Relaxed structures: Fdd2 Au2O3(010) on C2221 BaNb2O6(010)

4 cells of Au2O3(010) on 1 of BaNb2O6(010), with [001] along [100]; the film is strained by +0.7% and −2.4% in the plane and +0.7% along its normal. The learned potential PET-MAD placed the film on the substrate, for up to three pairs of terminations. DFT then relaxed up to 6 Å on each side of the interface, with the rest of the substrate held and the rest of the film rigid, and the same atoms of each slab alone.

The interface (56 Au, 12 Ba, 24 Nb and 156 O atoms), relaxed in r2SCAN+rVV10:
248
Lattice="7.7481 0 0 0 10.291 0 0 0 53.76" pbc="T T F"
O 2.145 5.665 6.542
O 5.612 9.771 6.534
O 6.029 2.461 7.701
O 1.72 2.679 7.705
Ba 3.873 7.713 7.711
O 0.125 0.293 7.943
O 7.624 4.846 7.942
Nb 5.693 0.52 7.956
Nb 2.049 4.622 7.962
O 3.744 0.775 8.067
O 4.002 4.357 8.084
Ba 0.001 7.717 8.404
Nb 1.81 0.953 8.459
Nb 5.935 4.185 8.46
O 5.578 6.231 9.107
O 2.163 6.31 9.095
O 5.583 9.124 9.092
O 2.17 9.202 9.107
O 5.97 1.124 10.219
O 1.778 4.018 10.223
O 1.719 1.225 10.279
O 6.029 3.915 10.28
O 7.736 6.285 10.801
O 0.013 9.147 10.803
Nb 2.041 5.707 10.976
Nb 5.865 6.056 11.027
Nb 1.888 9.38 11.028
Nb 5.713 9.727 10.974
O 3.888 5.453 11.274
O 3.862 9.976 11.273
Ba 3.875 2.573 11.368
O 2.237 7.697 11.769
O 5.515 7.737 11.77
Ba 0.002 2.572 11.857
O 1.502 0 12.743
O 6.291 0 12.743
O 1.457 5.146 12.743
O 6.247 5.146 12.743
Ba 0 7.718 13.629
O 2.228 2.57 13.712
O 5.52 2.576 13.712
O 3.87 0.347 14.201
O 3.878 4.798 14.201
Ba 3.874 7.718 14.311
Nb 5.663 0.748 14.437
Nb 2.086 4.397 14.437
Nb 1.812 0.793 14.492
Nb 5.936 4.353 14.492
O 0.008 1.198 14.699
O 7.74 3.948 14.699
O 1.688 6.265 15.201
O 6.064 6.263 15.23
O 1.685 9.174 15.23
O 6.06 9.172 15.201
O 2.186 1.119 16.404
O 5.559 1.117 16.375
O 2.19 4.028 16.375
O 5.562 4.026 16.404
O 3.866 6.343 16.906
O 3.882 9.093 16.906
Nb 2.062 5.938 17.113
Nb 5.686 9.498 17.113
Nb 5.96 5.894 17.168
Nb 1.788 9.543 17.168
Ba 0 2.573 17.294
O 0.004 5.493 17.404
O 7.744 9.944 17.404
O 1.646 7.715 17.893
O 6.102 7.721 17.893
Ba 3.874 2.573 17.976
O 2.417 0 18.862
O 5.376 0 18.862
O 2.373 5.146 18.862
O 5.331 5.146 18.862
O 1.632 2.485 19.791
O 6.081 2.493 19.819
Ba 3.868 7.628 19.801
Ba 0.081 7.498 20.05
O 0.003 4.681 20.263
O 7.711 0.302 20.358
Nb 5.945 4.256 20.526
Nb 1.755 0.686 20.584
Nb 2.043 4.253 20.594
Nb 5.614 0.699 20.684
O 3.888 3.921 20.702
O 3.834 1.188 20.884
O 5.755 6.323 21.274
O 2.106 9.05 21.26
O 2.146 6.12 21.414
O 5.288 9.206 21.502
O 1.73 3.831 22.407
O 5.973 3.996 22.434
O 7.561 8.5 22.372
O 1.638 0.845 22.588
O 6.11 1.057 22.553
Nb 5.944 6.003 23.096
Nb 1.332 9.192 23.056
O 4.027 5.45 23.375
Nb 2.149 5.744 23.355
O 0.026 5.762 23.382
Nb 5.815 9.49 23.387
Ba 3.826 2.538 23.509
O 2.145 7.659 23.755
O 5.472 7.668 23.821
Ba 7.692 2.795 24.09
O 4.247 10.02 24.236
O 7.58 9.809 24.378
O 2.072 4.344 24.708
O 5.155 1.663 25.706
O 1.237 1.463 25.825
O 7.051 6.616 25.824
O 3.269 6.511 25.913
Au 3.75 0.27 26.167
Au 5.561 5.4 26.188
Au 7.488 0.197 26.289
Au 1.731 5.326 26.381
O 2.469 9.129 26.628
O 4.319 3.959 26.695
O 6.185 9.082 26.741
O 0.373 3.925 26.778
Au 1.668 2.544 27.413
Au 5.559 2.622 27.383
Au 3.621 7.731 27.388
Au 7.454 7.708 27.404
O 3.122 1.157 27.887
O 6.967 1.19 27.953
O 1.151 6.361 27.988
O 4.963 6.421 28.042
O 2.069 3.767 29.001
O 5.914 3.793 29.015
O 0.124 8.925 28.998
O 4.012 8.938 28.986
Au 6.444 0.008 29.494
Au 0.63 5.149 29.502
Au 4.477 5.178 29.51
Au 2.577 10.286 29.462
O 1.308 1.365 30.043
O 5.167 1.376 30.062
O 3.205 6.532 30.113
O 7.106 6.514 30.084
Au 2.559 2.739 30.651
Au 6.42 2.752 30.657
Au 0.615 7.895 30.654
Au 4.483 7.904 30.66
O 0.112 4.125 31.131
O 3.986 4.125 31.131
O 2.049 9.27 31.131
O 5.923 9.27 31.131
O 3.015 1.554 32.23
O 6.889 1.554 32.23
O 1.078 6.7 32.23
O 4.952 6.7 32.23
Au 1.571 0.172 32.708
Au 5.444 0.172 32.708
Au 3.507 5.318 32.708
Au 7.382 5.318 32.708
O 2.234 3.948 33.294
O 6.108 3.948 33.294
O 0.297 9.094 33.294
O 4.171 9.094 33.294
Au 3.505 2.579 33.89
Au 7.379 2.579 33.89
Au 1.568 7.725 33.89
Au 5.442 7.725 33.89
O 1.076 1.199 34.367
O 4.95 1.199 34.367
O 3.013 6.344 34.367
O 6.887 6.344 34.367
O 0.109 3.771 35.467
O 3.983 3.771 35.467
O 2.046 8.916 35.467
O 5.92 8.916 35.467
Au 0.599 0.006 35.945
Au 4.473 0.006 35.945
Au 2.536 5.152 35.945
Au 6.41 5.152 35.945
O 3.203 1.377 36.536
O 7.077 1.377 36.536
O 1.266 6.522 36.536
O 5.14 6.522 36.536
Au 0.601 2.745 37.126
Au 4.476 2.745 37.126
Au 2.538 7.891 37.126
Au 6.412 7.891 37.126
O 2.049 4.125 37.604
O 5.923 4.125 37.604
O 0.112 9.27 37.604
O 3.986 9.27 37.604
O 1.078 1.554 38.703
O 4.952 1.554 38.703
O 3.015 6.7 38.703
O 6.889 6.7 38.703
Au 3.507 0.172 39.181
Au 7.382 0.172 39.181
Au 1.571 5.318 39.181
Au 5.444 5.318 39.181
O 0.297 3.948 39.768
O 4.171 3.948 39.768
O 2.234 9.094 39.768
O 6.108 9.094 39.768
Au 1.568 2.579 40.363
Au 5.442 2.579 40.363
Au 3.505 7.725 40.363
Au 7.379 7.725 40.363
O 3.013 1.199 40.841
O 6.887 1.199 40.841
O 1.076 6.344 40.841
O 4.95 6.344 40.841
O 2.046 3.771 41.94
O 5.92 3.771 41.94
O 0.109 8.916 41.94
O 3.983 8.916 41.94
Au 2.546 0.008 42.424
Au 6.42 0.008 42.424
Au 0.609 5.153 42.424
Au 4.484 5.153 42.424
O 1.286 1.383 43.002
O 5.16 1.383 43.002
O 3.223 6.529 43.002
O 7.097 6.529 43.002
Au 2.566 2.747 43.592
Au 6.44 2.747 43.592
Au 0.629 7.893 43.592
Au 4.503 7.893 43.592
O 0.136 4.118 44.078
O 4.01 4.118 44.078
O 2.073 9.264 44.078
O 5.947 9.264 44.078
O 3.127 1.55 45.098
O 7.001 1.55 45.098
O 1.19 6.696 45.098
O 5.064 6.696 45.098
Au 1.753 0.191 45.724
Au 5.627 0.191 45.724
Au 3.69 5.337 45.724
Au 7.564 5.337 45.724
O 2.496 3.953 46.454
O 6.37 3.953 46.454
O 0.559 9.099 46.454
O 4.433 9.099 46.454
Au 0 2.59 46.756
Au 3.874 2.59 46.756
Au 1.937 7.735 46.756
Au 5.811 7.735 46.756
O 1.425 1.355 47.261
O 5.299 1.355 47.261
O 3.362 6.5 47.261
O 7.236 6.5 47.261

The strained slab of Fdd2 Au2O3(010) alone (56 Au and 84 O atoms), relaxed in r2SCAN+rVV10:
140
Lattice="7.7481 0 0 0 10.291 0 0 0 34.56" pbc="T T F"
O 1.403 1.355 6.577
O 5.277 1.355 6.577
O 3.34 6.5 6.577
O 7.214 6.501 6.577
Au 3.849 0.095 7.067
Au 7.722 0.095 7.068
Au 1.911 5.241 7.068
Au 5.786 5.241 7.067
O 0.534 3.891 7.462
O 4.408 3.892 7.462
O 2.471 9.037 7.462
O 6.345 9.037 7.463
Au 1.743 2.488 8.114
Au 5.617 2.488 8.114
Au 3.68 7.633 8.114
Au 7.554 7.633 8.114
O 3.127 1.167 8.729
O 7.001 1.167 8.73
O 1.19 6.313 8.73
O 5.064 6.313 8.729
O 2.076 3.716 9.742
O 5.95 3.716 9.742
O 0.139 8.861 9.742
O 4.013 8.861 9.742
Au 0.651 5.094 10.234
Au 4.525 5.094 10.234
Au 2.588 10.24 10.234
Au 6.462 10.24 10.234
O 1.312 1.31 10.824
O 5.187 1.31 10.824
O 3.249 6.455 10.824
O 7.124 6.455 10.824
Au 2.567 2.693 11.397
Au 6.441 2.693 11.397
Au 0.63 7.839 11.397
Au 4.504 7.839 11.397
O 0.123 4.073 11.876
O 3.997 4.073 11.876
O 2.06 9.218 11.876
O 5.934 9.218 11.876
O 3.026 1.502 12.975
O 6.9 1.502 12.975
O 1.089 6.648 12.975
O 4.963 6.648 12.975
Au 1.582 0.12 13.453
Au 5.456 0.12 13.453
Au 3.519 5.266 13.453
Au 7.393 5.266 13.453
O 2.246 3.896 14.039
O 6.12 3.896 14.039
O 0.309 9.041 14.039
O 4.183 9.041 14.039
Au 3.516 2.527 14.635
Au 7.39 2.527 14.635
Au 1.579 7.672 14.635
Au 5.453 7.672 14.635
O 1.088 1.147 15.113
O 4.962 1.147 15.113
O 3.025 6.292 15.113
O 6.899 6.292 15.113
O 0.12 3.718 16.212
O 3.994 3.718 16.212
O 2.057 8.864 16.212
O 5.931 8.864 16.212
Au 2.548 5.1 16.69
Au 6.422 5.1 16.69
Au 0.611 10.245 16.69
Au 4.485 10.245 16.69
O 3.215 1.324 17.281
O 7.089 1.324 17.281
O 1.278 6.47 17.281
O 5.152 6.47 17.281
Au 0.613 2.693 17.871
Au 4.487 2.693 17.871
Au 2.55 7.839 17.871
Au 6.424 7.839 17.871
O 2.06 4.073 18.349
O 5.934 4.073 18.349
O 0.123 9.218 18.349
O 3.997 9.218 18.349
O 1.089 1.502 19.448
O 4.963 1.502 19.448
O 3.026 6.648 19.448
O 6.9 6.648 19.448
Au 3.519 0.12 19.926
Au 7.393 0.12 19.926
Au 1.582 5.266 19.926
Au 5.456 5.266 19.926
O 0.309 3.896 20.513
O 4.183 3.896 20.513
O 2.246 9.041 20.513
O 6.12 9.041 20.513
Au 1.579 2.527 21.108
Au 5.453 2.527 21.108
Au 3.516 7.672 21.108
Au 7.39 7.672 21.108
O 3.025 1.147 21.586
O 6.899 1.147 21.586
O 1.088 6.292 21.586
O 4.962 6.292 21.586
O 2.057 3.718 22.685
O 5.931 3.718 22.685
O 0.12 8.864 22.685
O 3.994 8.864 22.685
Au 0.621 5.101 23.169
Au 4.495 5.101 23.169
Au 2.558 10.247 23.169
Au 6.432 10.247 23.169
O 1.297 1.331 23.747
O 5.171 1.331 23.747
O 3.234 6.477 23.747
O 7.108 6.477 23.747
Au 2.578 2.695 24.337
Au 6.452 2.695 24.337
Au 0.641 7.84 24.337
Au 4.515 7.84 24.337
O 0.147 4.066 24.823
O 4.021 4.066 24.823
O 2.084 9.212 24.823
O 5.958 9.212 24.823
O 3.139 1.498 25.843
O 7.013 1.498 25.843
O 1.202 6.643 25.843
O 5.076 6.643 25.843
Au 1.765 0.139 26.469
Au 5.639 0.139 26.469
Au 3.702 5.285 26.469
Au 7.576 5.285 26.469
O 2.507 3.901 27.199
O 6.381 3.901 27.199
O 0.57 9.047 27.199
O 4.444 9.047 27.199
Au 0.012 2.538 27.501
Au 3.886 2.538 27.501
Au 1.949 7.683 27.501
Au 5.823 7.683 27.501
O 1.436 1.303 28.006
O 5.31 1.303 28.006
O 3.373 6.448 28.006
O 7.247 6.448 28.006
